Relaxed surfaces of NbCo4Mn2Sb4 (P4/mmm)

Miller indices refer to the conventional cell with roughly a = 8.0 Å, c = 3.1 Å. A slab's termination, or an adsorbate's site, needn't be the most stable one. Unless it was free, the lattice is the bulk crystal's, which may come from another functional.

A (100) slab (16 Co, 8 Mn, 4 Nb and 16 Sb atoms, net moment 45.1 μB), relaxed in r2SCAN:
44
Lattice="3.1181 0 0 0 16.5053 0 0 0 31.2853" pbc="T T F"
Mn 0 0 7.451
Sb 0 2.198 9.329
Sb 0 14.307 9.329
Co 1.559 0 9.439
Sb 0 6.122 9.398
Sb 0 10.383 9.398
Co 1.559 8.253 9.679
Nb 0 0 11.458
Co 1.559 1.992 11.472
Mn 0 4.132 11.52
Mn 0 12.373 11.52
Co 1.559 14.514 11.472
Co 1.559 6.248 11.562
Nb 0 8.253 11.565
Co 1.559 10.257 11.562
Co 1.559 0 13.459
Sb 0 2.153 13.639
Co 1.559 8.253 13.556
Sb 0 14.352 13.639
Sb 0 6.085 13.724
Sb 0 10.42 13.724
Mn 0 0 15.602
Mn 0 8.253 15.683
Sb 0 2.168 17.561
Sb 0 6.099 17.646
Sb 0 10.406 17.646
Sb 0 14.338 17.561
Co 1.559 0 17.729
Co 1.559 8.253 17.827
Nb 0 0 19.721
Co 1.559 2.004 19.723
Co 1.559 14.501 19.723
Mn 0 4.121 19.766
Co 1.559 6.261 19.813
Nb 0 8.253 19.827
Co 1.559 10.244 19.813
Mn 0 12.385 19.766
Co 1.559 0 21.606
Co 1.559 8.253 21.847
Sb 0 2.131 21.887
Sb 0 14.375 21.887
Sb 0 6.055 21.957
Sb 0 10.451 21.957
Mn 0 8.253 23.834

A (221) slab (20 Co, 10 Mn, 5 Nb and 20 Sb atoms, net moment 50.2 μB), relaxed in r2SCAN:
55
Lattice="10.344 0 0 3.7598 9.6365 0 0 0 23.5014" pbc="T T F"
Sb 11.786 8.053 6.948
Sb 4.992 3.411 7.29
Sb 10.208 3.489 7.336
Sb 6.961 8.242 7.336
Nb 8.471 5.788 7.445
Co 7.569 3.498 7.632
Co 6.01 5.78 7.632
Mn 6.526 0.729 7.77
Mn 3.051 5.815 7.77
Co 10.903 5.895 7.762
Co 9.455 8.015 7.762
Sb 3.009 2.056 9.474
Sb 8.399 2.03 9.622
Mn 11.714 4.402 9.643
Nb 6.607 4.515 9.607
Co 9.132 4.573 9.575
Co 7.58 6.845 9.575
Sb 4.944 7.086 9.622
Mn 8.359 9.313 9.643
Co 5.639 2.158 9.655
Co 4.06 4.469 9.655
Sb 10.254 7.006 9.906
Sb 1.114 0.761 11.63
Co 7.234 3.237 11.7
Co 5.645 5.563 11.7
Sb 6.42 0.703 11.751
Co 3.763 0.866 11.802
Co 2.175 3.191 11.802
Nb 4.704 3.214 11.751
Mn 9.876 3.214 11.751
Sb 2.988 5.726 11.751
Mn 6.584 8.032 11.751
Sb 8.295 5.667 11.872
Sb 13.258 9.059 13.595
Co 5.348 1.959 13.846
Co 3.769 4.27 13.846
Nb 2.801 1.914 13.895
Co 10.621 1.855 13.926
Mn 8.038 2.026 13.859
Sb 11.354 4.398 13.879
Mn 4.809 6.752 13.859
Sb 8.224 8.978 13.879
Co 5.589 9.22 13.926
Sb 6.399 4.372 14.027
Co 8.849 0.533 15.739
Mn 6.357 0.614 15.731
Mn 2.883 5.699 15.731
Co 3.713 8.05 15.739
Co 3.399 0.649 15.869
Co 1.84 2.931 15.869
Nb 0.938 0.641 16.056
Sb 9.544 2.94 16.165
Sb 4.416 3.017 16.212
Sb 6.208 7.823 16.165
Sb 11.726 8.012 16.553

A (100) slab (8 Co, 4 Mn, 2 Nb and 8 Sb atoms, net moment 22.6 μB), relaxed in r2SCAN with the first 11 atoms held:
22
Lattice="3.1181 0 0 0 8.2527 0 0 0 29.3187" pbc="T T F"
Nb 0 0 11.516
Co 1.559 1.987 11.516
Mn 0 4.126 11.516
Co 1.559 6.266 11.516
Co 1.559 0 13.503
Sb 0 2.16 13.676
Sb 0 6.093 13.676
Mn 0 0 15.643
Sb 0 2.16 17.609
Sb 0 6.093 17.609
Co 1.559 0 17.782
Mn 0 0 7.493
Sb 0 2.184 9.369
Sb 0 6.069 9.369
Co 1.559 0 9.486
Nb 0 0 19.775
Co 1.559 2.005 19.773
Mn 0 4.126 19.798
Co 1.559 6.248 19.773
Co 1.559 0 21.656
Sb 0 2.137 21.934
Sb 0 6.116 21.934

A (211) slab (20 Co, 10 Mn, 5 Nb and 20 Sb atoms, net moment 55.2 μB), relaxed in r2SCAN with the first 22 atoms held:
55
Lattice="8.8221 0 0 -2.2042 10.1064 0 0 0 26.1217" pbc="T T F"
Sb 2.393 8.058 10.907
Sb 3.495 2.847 11.019
Co 3.106 5.488 11.013
Mn 0.554 5.893 11.586
Co 6.824 6.298 12.16
Sb 6.434 8.939 12.154
Sb 7.536 3.728 12.265
Co 4.965 4.27 12.733
Mn 5.516 1.682 12.777
Nb 4.414 6.735 12.777
Co 3.863 9.199 12.821
Sb 1.291 9.742 13.289
Sb 2.393 4.531 13.4
Co 2.004 7.171 13.394
Mn -0.548 7.577 13.968
Sb 7.536 0.516 14.536
Co 5.721 7.982 14.541
Sb 6.434 5.412 14.647
Co 3.863 5.954 15.115
Co 4.965 0.777 15.203
Mn 4.414 3.365 15.159
Nb 3.312 8.419 15.159
Sb 0.372 0.504 6.932
Sb -0.374 5.352 7.203
Co 0.039 2.877 7.659
Nb 6.513 3.392 7.965
Co 7.191 1.053 8.234
Co 6.11 5.847 8.208
Mn 5.529 8.64 8.254
Sb 3.605 6.308 8.378
Sb 4.68 1.227 8.487
Co 4.239 3.834 8.774
Mn 1.554 4.404 9.273
Co -0.893 4.59 9.767
Sb -1.188 7.218 9.752
Sb -0.121 2.023 10.031
Co 6.101 2.587 10.352
Nb 5.524 5.055 10.38
Co 4.957 7.532 10.443
Mn 6.518 0.031 10.452
Sb 2.314 1.331 15.565
Sb 1.198 6.263 15.795
Co 0.911 8.897 15.791
Mn -1.561 8.969 16.341
Co 4.692 9.694 16.813
Sb 6.207 2.245 17.104
Sb 5.212 7.169 17.184
Mn 3.262 4.794 17.305
Co 2.743 7.653 17.326
Mn -0.143 1.339 17.428
Co 3.759 2.321 17.352
Nb 2.317 10.059 17.577
Co 2.109 0.435 17.914
Sb 0.388 8.074 18.349
Sb 1.818 2.791 18.773

A (311) slab (24 Co, 12 Mn, 6 Nb and 24 Sb atoms, net moment 65.2 μB), relaxed in r2SCAN with the first 26 atoms held:
66
Lattice="8.8221 0 0 -3.3063 12.0283 0 0 0 26.8814" pbc="T T F"
Sb 8.638 0.619 11.393
Mn 5.516 3.535 11.439
Mn -0.548 9.549 11.439
Sb 2.393 6.451 11.486
Co 5.721 10.06 11.921
Co 6.067 1.006 11.995
Sb 3.495 1.63 12.346
Nb 3.312 10.61 12.44
Sb 6.434 7.562 12.534
Co 3.863 8.186 12.885
Co 0.902 11.16 12.959
Sb 7.536 2.741 13.394
Mn 4.414 5.657 13.441
Mn -1.651 11.671 13.441
Sb 1.291 8.573 13.488
Co 7.926 0.154 13.923
Co 4.965 3.128 13.996
Sb 2.393 3.752 14.348
Nb 5.516 0.704 14.441
Sb 5.332 9.684 14.535
Co 2.761 10.308 14.886
Co 3.106 1.254 14.96
Mn 0.554 1.765 15.442
Sb 6.434 4.863 15.395
Mn 3.312 7.779 15.442
Sb 0.189 10.695 15.489
Sb -1.396 7.946 7.181
Sb 7.85 2.878 7.702
Mn 4.751 12.004 7.894
Co -1.052 5.522 8.025
Co 5.042 8.713 8.077
Sb 2.556 9.342 8.2
Nb 5.455 6.286 8.354
Co 6.05 3.985 9.016
Co 3.172 6.96 9.065
Sb 3.556 4.348 9.297
Mn 0.484 7.617 9.425
Sb -2.269 10.395 9.396
Mn 6.473 1.487 9.606
Co -1.98 7.838 9.865
Co 3.871 10.95 9.961
Sb 1.292 11.504 10.314
Nb 4.443 8.47 10.416
Sb -1.277 5.412 10.574
Co 5.005 6.033 10.85
Co 2.013 9.05 10.915
Co 6.838 2.271 15.921
Co 3.854 5.281 16.011
Sb 1.211 5.871 16.217
Nb 4.428 2.845 16.445
Sb 4.185 11.827 16.593
Co 4.958 0.46 16.814
Co 2.012 3.431 16.961
Mn 2.21 9.624 17.304
Sb 2.373 0.851 17.493
Mn -0.456 3.597 17.509
Sb 5.088 7.096 17.601
Co 5.794 4.442 17.82
Co 2.634 7.22 17.785
Mn -1.23 6.287 17.941
Nb 3.395 4.951 18.495
Sb 6.304 2.031 18.65
Co 3.831 2.585 18.748
Co 0.97 5.478 18.692
Sb 0.686 7.956 19.087
Sb 1.466 3.182 19.659

A (201) slab (20 Co, 10 Mn, 5 Nb and 20 Sb atoms, net moment 53.7 μB), relaxed in r2SCAN:
55
Lattice="8.2527 0 0 0 10.344 0 0 0 27.3351" pbc="T T F"
Sb 6.504 0.359 7.275
Sb 6.163 5.272 7.354
Co 6.245 2.777 7.845
Nb 0.009 3.823 8.666
Co 8.019 1.38 8.915
Mn 4.059 3.994 8.939
Co 8.039 6.29 8.875
Mn 8.147 9.186 8.925
Sb 2.056 7.208 9.629
Sb 2.05 2.063 9.722
Sb 5.948 7.317 9.927
Co 6.219 4.633 10.009
Co 1.924 4.707 10.041
Sb 5.948 1.987 10.24
Co 8.229 3.108 11.135
Nb 8.197 5.639 11.177
Co 8.165 8.171 11.229
Mn 0.028 0.519 11.269
Mn 4.079 5.661 11.264
Sb 2.13 9.175 12.234
Sb 2.139 3.853 12.436
Co 1.953 6.587 12.358
Sb 6.074 9.258 12.429
Co 6.239 6.584 12.483
Sb 6.077 3.954 12.588
Co 0.006 5.001 13.621
Mn 0 2.348 13.668
Nb 0 7.52 13.668
Mn 4.126 7.52 13.668
Co 8.247 10.038 13.714
Sb 2.175 0.741 14.748
Sb 6.114 0.842 14.899
Sb 2.178 5.782 14.906
Co 2.014 8.455 14.852
Co 6.3 8.452 14.977
Sb 6.122 5.864 15.101
Mn 8.225 4.176 16.066
Co 0.088 6.868 16.106
Mn 4.174 9.378 16.071
Co 0.024 1.588 16.2
Nb 0.056 9.4 16.158
Sb 2.304 2.708 17.095
Co 2.034 0.062 17.326
Co 6.328 10.332 17.294
Sb 2.305 7.722 17.408
Sb 6.202 2.633 17.613
Sb 6.197 7.831 17.706
Mn 4.194 0.701 18.396
Co 0.233 3.315 18.42
Mn 0.106 5.853 18.41
Co 0.214 8.749 18.46
Nb 8.244 0.872 18.669
Co 2.008 1.918 19.491
Sb 2.089 9.768 19.981
Sb 1.749 4.336 20.06

A (410) slab (24 Co, 12 Mn, 6 Nb and 24 Sb atoms, net moment 70.1 μB), relaxed in r2SCAN with the first 42 atoms held:
66
Lattice="3.1181 0 0 0 34.0266 0 0 0 31.41" pbc="T T F"
Sb 0 25.403 11.823
Co 1.559 0.074 11.875
Mn 0 32.025 12.394
Sb 0 21.587 12.777
Co 1.559 29.95 12.913
Sb 0 4.621 12.965
Co 1.559 2.483 13.321
Mn 0 11.009 13.395
Nb 0 28.022 13.395
Co 1.559 19.534 13.469
Sb 0 17.397 13.825
Co 1.559 26.094 13.877
Sb 0 0.43 14.012
Mn 0 24.019 14.395
Sb 0 13.581 14.779
Co 1.559 21.943 14.914
Sb 0 30.641 14.966
Co 1.559 28.504 15.322
Mn 0 3.002 15.396
Nb 0 20.016 15.396
Co 1.559 11.527 15.47
Sb 0 9.39 15.826
Co 1.559 18.088 15.878
Sb 0 26.45 16.014
Mn 0 16.013 16.397
Sb 0 5.575 16.78
Co 1.559 13.937 16.916
Sb 0 22.635 16.968
Co 1.559 20.498 17.324
Nb 0 12.009 17.398
Mn 0 29.023 17.398
Co 1.559 3.521 17.472
Sb 0 1.384 17.828
Co 1.559 10.082 17.88
Sb 0 18.444 18.015
Mn 0 8.006 18.399
Sb 0 31.595 18.782
Co 1.559 5.931 18.917
Sb 0 14.628 18.969
Co 1.559 12.491 19.326
Nb 0 4.003 19.399
Co 1.559 29.542 19.473
Mn 0 1.113 7.474
Sb 0 3.671 8.819
Co 1.559 1.538 9.402
Mn 0 27.07 9.483
Sb 0 33.405 9.824
Sb 0 29.635 10.78
Co 1.559 3.853 10.949
Nb 0 2.018 11.374
Co 1.559 27.547 11.42
Mn 0 19.042 11.504
Sb 0 27.407 19.815
Co 1.559 2.061 19.881
Sb 0 10.472 20.017
Mn 0 0.007 20.418
Co 1.559 31.979 20.926
Sb 0 6.605 20.97
Co 1.559 4.461 21.228
Nb 0 30.025 21.422
Co 1.559 28.055 21.92
Sb 0 2.458 22.011
Mn 0 26.149 22.447
Sb 0 32.65 22.974
Co 1.559 30.508 23.241
Sb 0 28.537 24.076

A (110) slab (8 Co, 4 Mn, 2 Nb and 8 Sb atoms, net moment 22.1 μB), relaxed in r2SCAN:
22
Lattice="3.1181 0 0 0 11.671 0 0 0 26.7241" pbc="T T F"
Sb 0 0.077 7.387
Mn 0 8.859 7.555
Co 1.559 10.221 8.987
Co 1.559 1.34 9.116
Sb 0 3.045 10.441
Nb 0 11.657 10.423
Sb 0 8.581 10.457
Co 1.559 1.417 11.847
Co 1.559 10.235 11.841
Sb 0 5.833 13.237
Mn 0 2.926 13.351
Mn 0 8.761 13.373
Sb 0 11.668 13.487
Co 1.559 4.399 14.883
Co 1.559 7.252 14.877
Sb 0 2.745 16.267
Nb 0 5.821 16.301
Sb 0 8.88 16.283
Co 1.559 7.175 17.608
Co 1.559 4.385 17.737
Mn 0 3.024 19.17
Sb 0 5.912 19.337

A (310) slab (20 Co, 10 Mn, 5 Nb and 20 Sb atoms, net moment 57.4 μB), relaxed in r2SCAN with the first 35 atoms held:
55
Lattice="3.1181 0 0 0 26.0972 0 0 0 31.8653" pbc="T T F"
Co 1.559 0.725 11.933
Co 1.559 20.249 12.029
Sb 0 18.146 12.548
Mn 0 11.744 12.609
Mn 0 24.792 12.609
Sb 0 5.342 12.671
Co 1.559 3.238 13.19
Co 1.559 22.763 13.286
Sb 0 14.415 13.792
Nb 0 20.878 13.914
Sb 0 1.244 14.036
Co 1.559 18.993 14.543
Co 1.559 12.42 14.639
Mn 0 3.915 15.219
Sb 0 10.317 15.158
Mn 0 16.963 15.219
Sb 0 23.61 15.28
Co 1.559 21.506 15.799
Co 1.559 14.934 15.896
Sb 0 6.585 16.402
Nb 0 13.049 16.524
Sb 0 19.512 16.646
Co 1.559 4.591 17.249
Co 1.559 11.164 17.152
Sb 0 2.488 17.768
Mn 0 9.134 17.829
Mn 0 22.183 17.829
Sb 0 15.78 17.89
Co 1.559 13.677 18.409
Co 1.559 7.105 18.505
Sb 0 24.853 19.012
Nb 0 5.219 19.134
Sb 0 11.683 19.256
Co 1.559 3.334 19.762
Co 1.559 22.859 19.858
Mn 0 1.426 7.461
Sb 0 4.078 8.608
Co 1.559 1.993 9.352
Sb 0 25.97 9.941
Mn 0 19.636 10.11
Co 1.559 4.423 10.718
Sb 0 22.281 11.19
Nb 0 2.624 11.283
Sb 0 20.757 20.365
Mn 0 1.318 20.456
Sb 0 7.932 20.502
Co 1.559 5.819 20.923
Co 1.559 25.404 21.119
Nb 0 23.492 21.765
Sb 0 3.885 21.858
Co 1.559 21.565 22.415
Sb 0 0.132 23.11
Mn 0 19.706 23.089
Co 1.559 24.116 23.543
Sb 0 22.214 24.528

A (210) slab (12 Co, 6 Mn, 3 Nb and 12 Sb atoms, net moment 34.8 μB), relaxed in r2SCAN with the first 17 atoms held:
33
Lattice="3.1181 0 0 0 18.4535 0 0 0 28.7497" pbc="T T F"
Sb 0 15.729 11.874
Co 1.559 1.913 11.969
Sb 0 6.588 12.047
Mn 0 0 12.926
Co 1.559 4.579 12.858
Co 1.559 13.874 12.994
Sb 0 11.865 13.806
Co 1.559 16.54 13.883
Sb 0 2.725 13.978
Mn 0 5.536 14.771
Nb 0 14.763 14.771
Sb 0 8.347 15.565
Co 1.559 12.986 15.66
Sb 0 17.66 15.737
Co 1.559 15.651 16.549
Mn 0 11.072 16.617
Co 1.559 6.493 16.685
Mn 0 1.967 7.45
Sb 0 4.756 8.207
Co 1.559 2.799 9.242
Sb 0 0.784 10.124
Co 1.559 5.402 10.244
Nb 0 3.7 11.06
Mn 0 12.963 11.184
Sb 0 4.479 17.477
Co 1.559 9.181 17.576
Sb 0 13.834 17.663
Nb 0 7.382 18.481
Co 1.559 5.563 19.386
Sb 0 10.283 19.423
Co 1.559 8.245 20.152
Mn 0 3.817 20.318
Sb 0 6.5 21.389
